Relaxed point defects in Ni6SiB2 (Immm)

Each is one defect in a periodic cell, named by the atoms that it adds and removes. Nearby atoms may have rearranged, and its site needn't be the most stable one. Unless it was free, the lattice is the bulk crystal's, which may come from another functional.

One interstitial C atom (B16CNi48Si8), relaxed in r2SCAN with the lattice free:
73
Lattice="6.6477 6.7632 -0.0117 6.6411 -6.7567 -0.0019 -6.6367 0.0022 -7.5744" pbc="T T T"
B -0.001 -4.444 -7.574
Si 3.293 -3.353 -7.567
B 0.001 -2.32 -7.571
Ni 1.989 -1.282 -7.576
Ni -4.679 1.265 -7.569
Ni 1.985 1.279 -7.561
B 0.029 4.456 -7.567
Ni -4.707 -1.304 -7.533
Si 0.056 -0.035 -7.52
B 0.097 2.356 -7.509
B -3.312 -0.004 -6.672
B 3.361 -0.002 -6.684
Ni -1.242 -3.388 -6.29
Ni 1.253 -3.387 -6.275
Ni -1.234 3.386 -6.308
Ni 1.287 3.386 -6.226
Ni 6.63 -1.315 -5.759
Ni 6.634 1.319 -5.751
Ni -0.023 -1.342 -5.727
Ni -0.025 1.323 -5.743
Ni 3.36 4.722 -5.656
Ni 3.344 -4.696 -5.634
Ni 3.347 -2.062 -5.626
Ni 3.362 2.057 -5.64
Ni 2.049 -0.006 -5.157
Ni -2.069 0.005 -5.081
Ni 4.571 -0.006 -5.075
Ni 8.724 0.01 -5.11
B 0 -3.379 -4.699
B -0.024 3.382 -4.699
B 3.24 1.024 -3.874
Si 3.281 3.415 -3.863
B 3.331 -5.696 -3.799
Ni 5.276 -4.656 -3.774
Ni 1.368 -4.648 -3.803
Si 3.328 -3.383 -3.796
Ni 1.396 -2.079 -3.838
Ni 5.274 -2.101 -3.78
B 3.307 -1.076 -3.816
Si -0.005 0.003 -3.789
Si 6.685 -0.024 -3.818
Ni 1.351 2.101 -3.822
Ni 5.268 2.106 -3.768
Ni 1.348 4.662 -3.807
Ni 5.273 4.66 -3.8
B 3.335 5.7 -3.812
B 6.649 -3.381 -2.875
B 6.727 3.485 -2.907
Ni -2.058 -0.007 -2.487
Ni 2.077 -0.006 -2.537
Ni 4.583 -0.023 -2.487
Ni 8.747 -0.01 -2.534
Ni 3.303 -4.701 -1.968
Ni 3.301 -2.061 -1.956
Ni 3.22 2.091 -2.011
Ni 3.307 4.689 -1.987
C 4.987 1.689 -1.904
Ni 0.025 -1.325 -1.84
Ni 6.666 -1.312 -1.821
Ni 0.022 1.315 -1.829
Ni 6.753 1.287 -1.798
Ni 5.384 -3.378 -1.31
Ni 7.868 -3.369 -1.277
Ni 5.39 3.4 -1.321
Ni 7.896 3.384 -1.272
B 3.246 -0.108 -0.902
B 9.965 0.002 -0.936
Si 3.33 -3.388 -0.008
Ni 4.7 -1.282 -0.009
Ni 11.34 -1.278 -0.03
Ni 4.705 1.272 -0.041
Ni 11.338 1.277 -0.036
Si 6.645 6.761 -0.013

One interstitial H atom (B16HNi48Si8), relaxed in r2SCAN with the lattice free:
73
Lattice="6.6308 6.7385 -0.0055 6.6359 -6.7435 0.0052 6.6335 0.0034 -7.553" pbc="T T T"
Ni 8.564 1.276 -7.553
Si 16.558 3.379 -7.552
B 13.244 4.436 -7.55
B 13.218 -4.4 -7.521
Si 16.57 -3.356 -7.543
B 13.242 -2.304 -7.542
Ni 8.56 -1.263 -7.544
Ni 11.305 -1.27 -7.531
Ni 15.195 -1.265 -7.55
Ni 17.924 -1.267 -7.545
Si 13.247 0.01 -7.547
Si 19.868 -0.001 -7.533
Ni 11.295 1.279 -7.549
Ni 17.922 1.281 -7.546
B 13.246 2.324 -7.549
B 9.929 0.012 -6.637
B 16.554 0.007 -6.642
Ni 14.496 -3.361 -6.256
Ni 11.993 3.38 -6.258
Ni 14.495 3.379 -6.261
Ni 11.987 -3.361 -6.233
Ni 6.619 -1.311 -5.716
Ni 13.25 -1.308 -5.721
Ni 6.621 1.33 -5.72
Ni 13.249 1.328 -5.719
Ni 9.922 -4.677 -5.597
Ni 9.924 -2.036 -5.602
Ni 9.924 2.064 -5.604
Ni 9.924 4.7 -5.602
Ni 4.556 0.014 -5.084
Ni 8.679 0.013 -5.062
Ni 11.18 0.012 -5.065
Ni 15.313 0.009 -5.062
B 13.255 -3.359 -4.676
B 13.245 3.38 -4.686
B 9.961 -5.69 -3.791
Ni 7.979 -4.623 -3.765
Ni 11.887 -4.633 -3.772
Si 9.941 -3.35 -3.785
Ni 7.983 -2.084 -3.773
Ni 11.886 -2.085 -3.773
B 9.93 -1.044 -3.773
Si 6.615 0.012 -3.771
Si 13.24 0.004 -3.774
B 9.928 1.068 -3.774
Ni 7.979 2.11 -3.767
Ni 11.879 2.112 -3.774
Si 9.926 3.381 -3.776
Ni 7.979 4.657 -3.773
Ni 11.869 4.662 -3.792
B 9.931 5.696 -3.781
B 6.587 -3.319 -2.864
B 6.612 3.386 -2.86
Ni 4.551 0.01 -2.489
Ni 8.676 0.01 -2.479
Ni 11.176 0.009 -2.483
Ni 15.317 0.003 -2.48
Ni 9.962 -4.672 -1.955
H 8.273 -5.047 -1.88
Ni 9.933 -2.044 -1.948
Ni 9.93 2.064 -1.95
Ni 9.931 4.7 -1.945
Ni 6.609 -1.312 -1.825
Ni 13.243 -1.311 -1.817
Ni 6.61 1.324 -1.82
Ni 13.214 1.317 -1.81
Ni 5.358 -3.36 -1.275
Ni 7.859 -3.358 -1.284
Ni 5.364 3.379 -1.287
Ni 7.864 3.378 -1.291
B 3.323 -0.031 -0.9
B 9.928 0.003 -0.91
Ni 8.562 1.278 -0.003

One interstitial He atom (B16HeNi48Si8), relaxed in r2SCAN with the lattice free:
73
Lattice="6.6601 6.7566 0.0312 6.6348 -6.7318 -0.1302 -6.591 -0.103 -7.5535" pbc="T T T"
B 0.058 -4.499 -7.652
B 0.075 -2.353 -7.604
Ni -1.912 1.203 -7.558
Si 3.371 3.298 -7.58
Ni -4.637 1.203 -7.487
Ni 1.996 1.194 -7.489
Ni 4.668 1.192 -7.396
B 3.36 -0.172 -6.702
B -3.281 -0.108 -6.674
Ni -1.218 -3.428 -6.345
Ni 1.297 -3.437 -6.328
Ni -1.193 3.302 -6.318
Ni 1.293 3.324 -6.276
Ni 0.04 -1.38 -5.773
Ni 6.647 -1.354 -5.834
Ni 0.063 1.214 -5.841
Ni 6.663 1.255 -5.824
Ni 3.377 -4.715 -5.719
Ni 3.389 -2.1 -5.708
Ni 3.347 2.058 -5.572
Ni 3.364 4.656 -5.634
Ni 8.742 -0.02 -5.215
Ni -2.038 -0.057 -5.094
Ni 2.111 -0.046 -5.13
Ni 4.596 -0.028 -5.09
B 0.024 -3.368 -4.767
B 0.042 3.448 -4.707
Ni 1.378 -4.685 -3.963
Ni -1.258 2.071 -4.025
B 3.323 -5.718 -3.922
Si 3.369 -3.429 -3.864
Si 6.664 -0.014 -3.864
Ni 1.409 2.081 -3.914
Ni 5.318 2.071 -3.853
Ni 1.395 -2.146 -3.799
Ni 5.304 -2.141 -3.797
B 3.367 -1.116 -3.845
Si 0.026 -0.017 -3.825
B 3.362 1.03 -3.801
Si 3.37 3.351 -3.77
Ni 5.326 4.603 -3.781
B 3.341 5.636 -3.802
Ni 1.4 4.621 -3.741
B 6.699 -3.441 -2.993
B 6.694 3.304 -2.904
Ni -2.1 -0.128 -2.554
Ni 2.128 -0.064 -2.58
Ni 8.738 -0.048 -2.634
Ni 4.602 -0.023 -2.505
He 4.922 -4.933 -2.014
Ni 3.015 -4.722 -2.012
Ni 3.325 -2.118 -2.025
Ni 3.277 2.023 -1.951
Ni 3.305 4.639 -1.955
Ni 0.005 -1.262 -1.861
Ni 6.7 -1.259 -1.908
Ni 0.271 1.34 -1.884
Ni 6.725 1.355 -1.907
Ni 7.896 -3.317 -1.359
Ni 5.45 -3.224 -1.312
Ni 5.393 3.398 -1.35
Ni 7.86 3.45 -1.27
B 3.301 0.073 -0.952
B 9.933 0.095 -0.996
Si 6.594 -6.676 -0.163
Ni 11.321 -1.218 -0.189
Si 9.965 -3.339 -0.124
Ni 1.936 -1.228 -0.083
Ni 4.667 -1.22 -0.071
Ni 8.6 -1.244 -0.124
Si 6.627 0.025 -0.089
B 6.632 2.348 -0.054
B 6.624 4.497 -0.007

One interstitial N atom (B16NNi48Si8), relaxed in r2SCAN with the lattice free:
73
Lattice="6.6512 6.7515 0.0144 6.6512 -6.7515 0.0144 6.6349 0 -7.5717" pbc="T T T"
B 13.259 -4.431 -7.53
B 13.259 -2.324 -7.53
Ni 15.246 -1.279 -7.504
Ni 17.996 -1.27 -7.523
Ni 8.595 1.276 -7.519
Ni 11.345 1.267 -7.538
Si 9.979 3.374 -7.516
B 9.956 -0.007 -6.664
B 16.607 0.004 -6.649
Ni 12.039 3.374 -6.267
Ni 14.534 3.374 -6.284
Ni 12.001 -3.377 -6.212
Ni 14.526 -3.377 -6.238
Ni 6.648 -1.312 -5.762
Ni 9.918 -4.749 -5.653
Ni 9.918 -2.005 -5.653
Ni 13.285 -1.315 -5.722
Ni 6.634 1.312 -5.736
Ni 13.299 1.309 -5.747
Ni 9.961 2.067 -5.59
Ni 9.961 4.681 -5.59
Ni 4.578 -0.021 -5.118
Ni 8.706 0.028 -5.082
Ni 11.229 0.017 -5.104
Ni 15.357 -0.031 -5.067
B 13.297 -3.377 -4.663
B 13.268 3.374 -4.692
Si 10.179 -3.377 -3.992
B 10.003 -5.761 -3.808
Ni 7.958 -2.076 -3.823
B 10.003 -0.993 -3.808
Si 6.65 -0.022 -3.781
Si 13.301 0.019 -3.766
B 9.966 1.053 -3.778
Ni 8 2.099 -3.777
Ni 11.898 2.095 -3.81
Ni 14.61 2.073 -3.808
Si 9.946 3.374 -3.76
Ni 8 4.649 -3.777
Ni 11.898 4.654 -3.81
B 9.966 5.696 -3.778
Ni 11.961 -4.687 -3.749
Ni 11.961 -2.067 -3.749
B 6.511 -3.377 -2.86
B 6.641 3.374 -2.849
N 8.995 -3.377 -2.731
Ni 4.584 -0.033 -2.506
Ni 8.719 0.002 -2.499
Ni 11.235 0.03 -2.491
Ni 15.371 -0.006 -2.485
Ni 10.026 -4.763 -1.899
Ni 10.026 -1.991 -1.899
Ni 9.972 2.055 -1.948
Ni 9.972 4.694 -1.948
Ni 6.61 -1.346 -1.83
Ni 13.303 -1.305 -1.798
Ni 6.651 1.302 -1.812
Ni 13.262 1.343 -1.815
Ni 5.412 3.374 -1.253
Ni 7.907 3.374 -1.29
Ni 5.37 -3.377 -1.225
Ni 7.873 -3.377 -1.211
B 3.329 0.035 -0.92
B 9.98 -0.038 -0.906
Si 6.651 -6.728 0.002
Ni 1.946 -1.261 -0.034
Ni 4.68 -1.273 -0.001
Si 6.651 -0.027 0.002
Ni 8.597 1.258 -0.02
Ni 11.332 1.27 0.014
B 6.66 2.305 0.008
Si 9.96 3.374 0.01
B 6.66 4.444 0.008

One interstitial O atom (B16Ni48OSi8), relaxed in r2SCAN with the lattice free:
73
Lattice="6.6484 6.7786 -0.0289 6.6484 -6.7786 -0.0289 -6.6153 0 -7.5521" pbc="T T T"
B 0.068 -4.453 -7.557
B 0.068 -2.329 -7.557
Ni 4.728 1.292 -7.555
Si 3.343 3.388 -7.569
Ni -4.697 -1.266 -7.487
Ni -1.921 -1.295 -7.526
Ni 1.951 1.263 -7.516
B -3.281 0.008 -6.669
B 3.367 -0.012 -6.698
Ni -1.214 3.388 -6.301
Ni 1.277 3.388 -6.268
Ni -1.204 -3.391 -6.244
Ni 1.328 -3.391 -6.246
Ni 6.67 -1.304 -5.828
Ni 0.021 1.301 -5.799
Ni 6.687 1.326 -5.777
Ni 3.422 -4.784 -5.677
Ni 3.422 -1.997 -5.677
Ni 0.039 -1.33 -5.748
Ni 3.359 2.086 -5.625
Ni 3.359 4.689 -5.625
Ni 8.739 -0.027 -5.167
Ni -2.036 -0.057 -5.089
Ni 2.091 0.024 -5.138
Ni 4.613 0.054 -5.118
B 0.036 -3.391 -4.685
B 0.017 3.388 -4.7
Si 3.118 -3.391 -4.053
Ni 5.401 -2.008 -3.9
Ni -1.248 2.005 -3.871
B 3.325 -5.797 -3.83
Ni 1.364 -4.715 -3.775
Ni 1.364 -2.067 -3.775
B 3.325 -0.985 -3.83
Si 0.019 0.011 -3.796
Si 6.667 -0.014 -3.825
B 3.356 1.071 -3.815
Ni 1.415 2.119 -3.848
Ni 5.323 2.112 -3.808
Si 3.371 3.388 -3.794
Ni 1.415 4.657 -3.848
Ni 5.323 4.663 -3.808
B 3.356 5.704 -3.815
B 6.763 -3.391 -2.905
B 6.689 3.388 -2.888
O 4.185 -3.391 -2.781
Ni 8.715 -0.082 -2.58
Ni 2.067 0.079 -2.551
Ni -2.049 -0.024 -2.497
Ni 4.599 0.021 -2.526
Ni 3.342 2.073 -1.982
Ni 3.342 4.702 -1.982
Ni 3.211 -4.886 -1.89
Ni 3.211 -1.896 -1.89
Ni 6.688 -1.364 -1.879
Ni 6.674 1.308 -1.851
Ni 0.04 1.361 -1.851
Ni 0.026 -1.311 -1.822
Ni 7.943 -3.391 -1.284
Ni 5.408 3.388 -1.334
Ni 7.903 3.388 -1.283
Ni 5.466 -3.391 -1.21
B 9.955 0.045 -0.971
B 3.306 -0.048 -0.942
Si 6.646 -6.74 -0.053
Ni 8.627 -1.286 -0.054
Ni 11.358 -1.259 -0.098
Si 6.646 -0.042 -0.053
Ni 4.71 1.256 -0.069
Ni 1.979 1.283 -0.025
B 6.641 2.319 -0.034
Si 3.348 3.388 -0.016
B 6.641 4.457 -0.034

One interstitial Li atom (B16LiNi48Si8), relaxed in r2SCAN with the lattice free:
73
Lattice="6.6328 6.7448 -0.1514 6.6564 -6.768 0.079 0.053 -6.6281 -7.4996" pbc="T T T"
B 6.727 -4.296 -7.572
Ni 4.748 -7.862 -7.461
Ni 8.688 -7.877 -7.501
Ni 11.412 -7.889 -7.474
Ni 2.027 -7.848 -7.387
B 10.071 -6.552 -6.644
B 3.372 -6.506 -6.603
Ni 5.471 -9.911 -6.274
Ni 5.488 -3.21 -6.335
Ni 7.962 -3.24 -6.277
Ni 7.929 -9.927 -6.244
Li 1.502 -5.281 -5.858
Ni 12.785 -5.286 -5.765
Ni 6.698 -1.12 -5.812
Ni 6.695 -7.898 -5.732
Ni 6.649 -5.301 -5.715
Ni 10.117 -4.652 -5.668
Ni 10.076 -2.053 -5.66
Ni 3.568 -4.634 -5.642
Ni 3.358 -2.037 -5.628
Ni 8.761 -6.687 -5.09
Ni 4.54 -0.028 -5.054
Ni 4.639 -6.711 -4.995
Ni 8.856 -0.15 -5.006
B 6.675 -3.387 -4.716
B 6.666 -10.196 -4.624
Ni 5.314 -2.073 -3.864
Ni 1.38 -2.05 -3.886
Si 6.682 0.081 -3.863
Ni 5.367 -8.799 -3.769
B 10.001 -5.641 -3.797
Ni 8.052 -4.609 -3.755
Si 3.331 -3.331 -3.794
Si 10.003 -3.323 -3.844
Ni 8.036 -2.101 -3.829
B 3.318 -1.051 -3.8
B 10.096 -1.085 -3.782
Ni 7.998 2.135 -3.791
Si 6.701 -6.693 -3.748
B 3.364 -5.629 -3.742
Ni 5.31 -4.602 -3.7
Ni 5.299 2.171 -3.717
B 6.683 3.517 -2.994
B 6.672 -3.296 -2.885
Ni 8.765 -6.701 -2.509
Ni 4.6 0.041 -2.526
Ni 8.755 0.022 -2.538
Ni 4.631 -6.693 -2.406
Ni 3.318 -4.62 -1.965
Ni 10.046 -4.6 -2.049
Ni 10.022 -2.02 -1.962
Ni 3.314 -2.006 -1.936
Ni 6.663 -1.287 -1.896
Ni 6.691 1.318 -1.862
Ni 6.712 -8.046 -1.77
Ni 6.696 -5.409 -1.802
Ni 5.433 3.408 -1.397
Ni 7.905 3.402 -1.373
Ni 5.407 -3.338 -1.329
Ni 7.926 -3.327 -1.311
B 3.347 -0.103 -0.96
B 9.998 -0.066 -0.976
Ni 2.054 1.312 -0.381
Ni 11.317 1.303 -0.262
Ni 4.712 1.289 -0.182
B 6.658 -2.265 -0.06
Si 6.677 0.021 -0.051
Ni 8.638 1.29 -0.125
Si 3.338 3.372 -0.096
B 6.676 4.482 -0.12
B 6.668 -4.434 0.015
Si 3.335 -3.368 0.019
Si 6.68 -6.705 0.054
